Relaxed structures: R-3c ScBO3(10-11) on Cmc21 Si2N2O(110)

2 cells of ScBO3(10-11) on 2 of Si2N2O(110), with [1-210] along [001]; the film is strained by +1.8% and −0.9% in the plane and −0.2% along its normal. The learned potential PET-MAD placed the film on the substrate, for up to three pairs of terminations. DFT then relaxed up to 6 Å on each side of the interface, with the rest of the substrate held and the rest of the film rigid, and the same atoms of each slab alone.

The interface (20 B, 32 N, 76 O, 20 Sc and 32 Si atoms), relaxed in r2SCAN+rVV10:
180
Lattice="4.8488 0 0 0 10.4348 0 0 0 51.2" pbc="T T F"
N 0.728 2.259 6.519
N 0.728 7.476 6.519
Si 2.231 2.621 6.935
Si 2.231 7.838 6.935
O 2.815 4.103 7.046
O 2.815 9.321 7.046
N 3.181 1.462 7.678
N 3.181 6.679 7.678
Si 0.028 1.683 7.919
Si 0.028 6.901 7.919
Si 2.426 0.007 8.198
Si 2.426 5.224 8.198
N 0.745 0.19 8.486
N 0.745 5.407 8.486
O 0.22 2.77 9.153
O 0.22 7.987 9.153
Si 4.846 4.314 9.604
Si 4.846 9.531 9.604
N 3.168 4.71 9.663
N 3.168 9.927 9.663
N 0.747 4.506 11.143
N 0.747 9.723 11.143
Si 2.42 4.879 11.206
Si 2.42 10.097 11.206
O 2.679 1.174 11.737
O 2.679 6.391 11.737
N 3.174 3.775 12.297
N 3.174 8.992 12.297
Si 4.848 4.005 12.613
Si 4.848 9.223 12.613
Si 2.423 2.328 12.851
Si 2.423 7.545 12.851
N 0.749 2.558 13.167
N 0.749 7.776 13.167
O 0.255 5.16 13.728
O 0.255 10.377 13.728
Si 4.848 1.455 14.263
N 3.174 1.84 14.328
Si 4.848 6.672 14.263
N 3.174 7.058 14.328
N 0.749 1.605 15.805
N 0.749 6.823 15.805
Si 2.423 1.991 15.87
Si 2.423 7.208 15.87
O 2.679 3.503 16.405
O 2.679 8.721 16.405
N 3.174 0.887 16.966
N 3.174 6.105 16.966
Si 4.848 1.118 17.282
Si 4.848 6.335 17.282
Si 2.423 4.658 17.52
Si 2.423 9.875 17.52
N 0.749 4.888 17.836
N 0.749 10.106 17.836
O 0.255 2.272 18.396
O 0.255 7.489 18.396
Si 4.845 9.016 18.911
Si 4.847 3.767 18.951
N 3.16 4.093 19.002
N 3.186 9.458 18.989
N 0.76 9.258 20.422
N 0.738 3.829 20.53
Si 2.429 9.631 20.522
Si 2.426 4.215 20.57
O 2.703 5.769 20.944
O 2.658 0.637 21.235
N 3.197 8.444 21.482
N 3.152 3.179 21.782
Si 0.008 8.661 21.83
Si 4.843 3.377 22.041
Si 2.467 6.982 21.995
N 0.786 7.188 22.233
Si 2.407 1.724 22.448
N 0.721 1.955 22.732
O 0.336 4.584 23.111
O 0.227 9.72 23.051
Si 4.84 6.146 23.312
N 3.249 6.613 23.43
Si 4.757 0.763 23.671
N 3.139 1.224 23.907
O 0.457 6.603 24.858
O 2.545 9.55 25.123
Sc 3.319 7.725 25.169
B 3.2 0.434 25.326
O 4.807 0.412 25.313
B 1.1 6.071 25.97
O 2.455 6.061 26.003
O 1.822 3.472 26.604
O 2.788 0.836 26.665
O 4.496 8.468 26.725
Sc 1.212 9.902 26.707
Sc 3.452 4.498 26.962
O 0.334 5.768 27.041
O 4.612 2.946 27.682
B 1.152 3.038 27.683
O 2.301 8.231 27.651
B 3.678 8.235 27.802
O 0.407 0.203 28.549
Sc 3.501 1.446 28.601
O 2.852 5.448 28.638
Sc 1.154 6.702 28.757
O 1.838 2.727 28.866
O 4.28 7.913 28.989
B 1.104 10.333 29.708
O 2.489 10.302 29.666
O 0.099 5.127 29.75
B 3.572 5.13 29.77
O 4.254 2.282 30.561
O 1.83 7.499 30.561
Sc 1.127 3.545 30.719
Sc 3.551 8.763 30.719
O 2.849 4.811 30.878
O 0.425 10.029 30.878
O 2.171 1.974 31.713
B 3.555 1.976 31.713
B 1.131 7.193 31.713
O 4.596 7.192 31.713
O 0.423 4.352 32.55
O 2.847 9.57 32.55
Sc 1.128 0.404 32.708
Sc 3.553 5.621 32.708
O 4.254 1.667 32.864
O 1.829 6.885 32.864
B 1.123 4.049 33.702
O 2.507 4.05 33.702
O 0.083 9.268 33.702
B 3.548 9.267 33.702
O 1.83 1.215 34.537
O 4.254 6.432 34.537
Sc 3.551 2.478 34.695
Sc 1.127 7.696 34.695
O 0.425 3.744 34.854
O 2.849 8.961 34.854
B 1.131 0.909 35.689
O 4.596 0.907 35.689
O 2.171 6.125 35.689
B 3.555 6.126 35.689
O 2.847 3.285 36.526
O 0.423 8.503 36.526
Sc 1.128 4.554 36.684
Sc 3.553 9.772 36.684
O 1.829 0.6 36.84
O 4.254 5.818 36.84
O 0.083 2.983 37.678
B 3.548 2.982 37.678
B 1.123 8.2 37.678
O 2.507 8.201 37.678
O 4.254 0.147 38.513
O 1.83 5.365 38.513
Sc 1.127 1.411 38.671
Sc 3.551 6.629 38.671
O 2.849 2.677 38.83
O 0.425 7.894 38.83
B 3.549 10.282 39.646
B 1.13 5.071 39.672
O 4.596 5.082 39.685
O 2.173 10.3 39.69
O 2.873 7.561 40.354
O 0.419 2.257 40.484
Sc 3.541 3.487 40.711
Sc 1.135 8.72 40.671
O 1.83 4.784 40.829
O 4.254 9.968 40.798
B 3.503 7.232 41.518
B 1.044 1.929 41.695
O 2.437 1.971 41.745
O 0.014 7.243 41.695
Sc 3.578 0.403 42.504
O 4.238 4.338 42.491
O 2.669 6.978 42.572
O 1.792 9.572 42.587
O 0.292 1.551 42.746
Sc 1.076 5.525 42.677
B 3.621 4.894 43.608
B 1.084 9.133 43.697
O 4.54 9.327 43.759
O 2.336 4.683 43.918
O 4.422 5.852 44.261
Sc 3.485 7.662 44.255
O 1.688 8.418 44.689

The strained slab of R-3c ScBO3(10-11) alone (20 B, 60 O and 20 Sc atoms), relaxed in r2SCAN+rVV10:
100
Lattice="4.8488 0 0 0 10.4348 0 0 0 33.6" pbc="T T F"
O 0.578 6.996 6.817
Sc 3.61 7.728 7.221
O 2.682 9.541 7.248
O 4.773 0.279 7.585
O 2.571 6.07 7.747
B 1.176 6.272 7.807
B 3.488 0.066 7.897
O 1.967 3.416 8.75
Sc 1.188 9.853 8.813
O 0.471 5.823 8.914
O 4.431 8.41 8.911
O 2.865 0.62 9.014
Sc 3.533 4.556 8.983
O 4.668 2.985 9.75
B 1.214 3.029 9.8
O 2.241 8.142 9.8
B 3.604 8.153 9.969
O 0.432 0.165 10.665
O 2.858 5.42 10.696
Sc 3.571 1.466 10.787
Sc 1.125 6.662 10.829
O 1.84 2.696 11.009
O 4.238 7.829 11.133
O 0.09 5.087 11.806
B 3.561 5.107 11.849
B 1.133 10.317 11.823
O 2.516 10.304 11.812
O 4.261 2.276 12.666
O 1.837 7.493 12.666
Sc 1.133 3.539 12.824
Sc 3.558 8.757 12.824
O 2.856 4.805 12.983
O 0.432 10.023 12.983
O 2.179 1.968 13.818
B 3.562 1.97 13.818
B 1.138 7.187 13.818
O 4.603 7.185 13.818
O 0.43 4.346 14.655
O 2.854 9.563 14.655
Sc 1.135 0.398 14.812
Sc 3.56 5.615 14.812
O 4.261 1.661 14.969
O 1.836 6.879 14.969
B 1.13 4.043 15.807
O 2.514 4.044 15.806
O 0.09 9.262 15.806
B 3.555 9.261 15.807
O 1.837 1.208 16.642
O 4.261 6.426 16.642
Sc 3.558 2.472 16.8
Sc 1.133 7.69 16.8
O 0.432 3.738 16.959
O 2.856 8.955 16.959
B 1.138 0.902 17.794
O 4.603 0.901 17.794
O 2.179 6.118 17.794
B 3.562 6.12 17.794
O 2.854 3.279 18.631
O 0.43 8.496 18.631
Sc 1.135 4.548 18.788
Sc 3.56 9.765 18.788
O 1.836 0.594 18.945
O 4.261 5.811 18.945
O 0.09 2.977 19.782
B 3.555 2.976 19.783
B 1.13 8.193 19.783
O 2.514 8.194 19.782
O 4.261 0.141 20.618
O 1.837 5.359 20.618
Sc 1.133 1.405 20.776
Sc 3.558 6.622 20.776
O 2.856 2.671 20.935
O 0.432 7.888 20.935
B 1.137 5.065 21.777
O 4.603 5.076 21.79
O 2.18 10.294 21.795
B 3.556 10.276 21.751
O 2.88 7.555 22.459
O 0.426 2.251 22.589
Sc 3.548 3.48 22.816
Sc 1.142 8.714 22.776
O 1.837 4.778 22.934
O 4.261 9.962 22.904
B 3.51 7.226 23.623
B 1.051 1.923 23.8
O 2.444 1.965 23.85
O 0.021 7.237 23.8
Sc 3.585 0.397 24.609
O 4.245 4.332 24.596
O 2.676 6.971 24.677
O 1.8 9.566 24.692
Sc 1.083 5.519 24.782
O 0.299 1.545 24.851
B 3.628 4.888 25.712
B 1.091 9.126 25.802
O 4.547 9.321 25.863
O 2.343 4.676 26.023
O 4.429 5.846 26.366
Sc 3.492 7.655 26.36
O 1.695 8.412 26.794
